Relaxed structures: Fm-3m MgS(100) on F-43m GaP(110)

3 cells of MgS(100) on 2 of GaP(110), with [011] along [1-10]; the film is strained by +4.9% and −1.1% in the plane and −0.9% along its normal. The learned potential PET-MAD placed the film on the substrate, for up to three pairs of terminations. DFT then relaxed up to 6 Å on each side of the interface, with the rest of the substrate held and the rest of the film rigid, and the same atoms of each slab alone.

The interface (20 Ga, 21 Mg, 20 P and 21 S atoms), relaxed in r2SCAN+rVV10:
82
Lattice="3.8427 0 0 0 10.8689 0 0 0 50.4" pbc="T T F"
P 3.837 1.202 7.468
P 3.837 6.637 7.468
Ga 1.916 2.338 8.068
Ga 1.916 7.773 8.068
Ga 3.842 0.001 9.517
Ga 3.842 5.435 9.517
P 1.919 4.078 9.603
P 1.919 9.512 9.603
P 3.842 1.336 11.494
Ga 1.922 2.704 11.532
P 3.842 6.77 11.494
Ga 1.922 8.138 11.532
Ga 0 0 13.43
P 1.921 4.076 13.43
Ga 0 5.434 13.43
P 1.921 9.51 13.43
P 0 1.359 15.352
Ga 1.921 2.717 15.352
P 0 6.793 15.352
Ga 1.921 8.152 15.352
Ga 0 0 17.273
P 1.921 4.076 17.273
Ga 0 5.434 17.273
P 1.921 9.51 17.273
P 0 1.359 19.195
Ga 1.921 2.717 19.195
P 0 6.793 19.195
Ga 1.921 8.152 19.195
P 1.921 4.152 21.063
P 1.921 9.45 21.148
Ga 3.842 10.807 21.089
Ga 0 5.5 21.159
P 3.842 1.406 22.909
Ga 1.921 2.706 22.866
P 3.842 6.8 23.194
Ga 1.921 8.182 23.167
Ga 3.842 0.063 24.797
Ga 3.842 5.058 24.805
P 1.921 3.798 24.896
P 1.921 9.652 24.99
S 3.842 1.121 27.161
Mg 1.921 2.925 27.315
S 3.842 4.959 27.457
Mg 1.92 10.039 27.52
Mg 1.92 6.672 27.73
S 3.842 8.338 27.686
S 1.92 2.956 29.949
Mg 3.842 1.155 30.023
Mg 3.842 4.798 30.058
Mg 3.842 8.404 30.126
S 1.92 10.275 30.079
S 1.92 6.562 30.201
S 3.842 1.162 32.658
Mg 1.921 2.974 32.658
S 3.842 4.785 32.658
Mg 1.921 6.597 32.658
S 3.842 8.408 32.658
Mg 1.921 10.22 32.658
Mg 3.842 1.162 35.224
S 1.921 2.974 35.224
Mg 3.842 4.785 35.224
S 1.921 6.597 35.224
Mg 3.842 8.408 35.224
S 1.921 10.22 35.224
S 3.842 1.162 37.79
Mg 1.921 2.974 37.79
S 3.842 4.785 37.79
Mg 1.921 6.597 37.79
S 3.842 8.408 37.79
Mg 1.921 10.22 37.79
S 1.92 2.97 40.327
S 1.92 6.593 40.327
S 1.92 10.216 40.327
Mg 0.001 1.162 40.4
Mg 0.001 4.785 40.4
Mg 0.001 8.408 40.4
Mg 1.919 2.973 42.81
Mg 1.919 6.596 42.81
Mg 1.919 10.219 42.81
S 3.841 1.159 42.987
S 3.841 4.782 42.987
S 3.841 8.405 42.987

The strained slab of Fm-3m MgS(100) alone (21 Mg and 21 S atoms), relaxed in r2SCAN+rVV10:
42
Lattice="3.8427 0 0 0 10.8689 0 0 0 28.8" pbc="T T F"
S 3.839 1.2 6.623
S 3.839 4.822 6.623
S 3.839 8.445 6.623
Mg 1.917 3.012 6.803
Mg 1.917 6.635 6.803
Mg 1.917 10.258 6.803
Mg 3.84 1.202 9.222
Mg 3.84 4.825 9.222
Mg 3.84 8.448 9.222
S 1.919 3.013 9.285
S 1.919 6.636 9.285
S 1.919 10.259 9.285
S 3.841 1.205 11.834
Mg 1.92 3.016 11.834
S 3.841 4.828 11.834
Mg 1.92 6.639 11.834
S 3.841 8.451 11.834
Mg 1.92 10.262 11.834
Mg 3.841 1.205 14.4
S 1.92 3.016 14.4
Mg 3.841 4.828 14.4
S 1.92 6.639 14.4
Mg 3.841 8.451 14.4
S 1.92 10.262 14.4
S 3.841 1.205 16.966
Mg 1.92 3.016 16.966
S 3.841 4.828 16.966
Mg 1.92 6.639 16.966
S 3.841 8.451 16.966
Mg 1.92 10.262 16.966
S 1.919 3.013 19.502
S 1.919 6.636 19.502
S 1.919 10.259 19.502
Mg 0.001 1.205 19.576
Mg 0.001 4.827 19.576
Mg 0.001 8.45 19.576
Mg 1.918 3.016 21.985
Mg 1.918 6.639 21.985
Mg 1.918 10.262 21.985
S 3.84 1.201 22.163
S 3.84 4.824 22.163
S 3.84 8.447 22.163
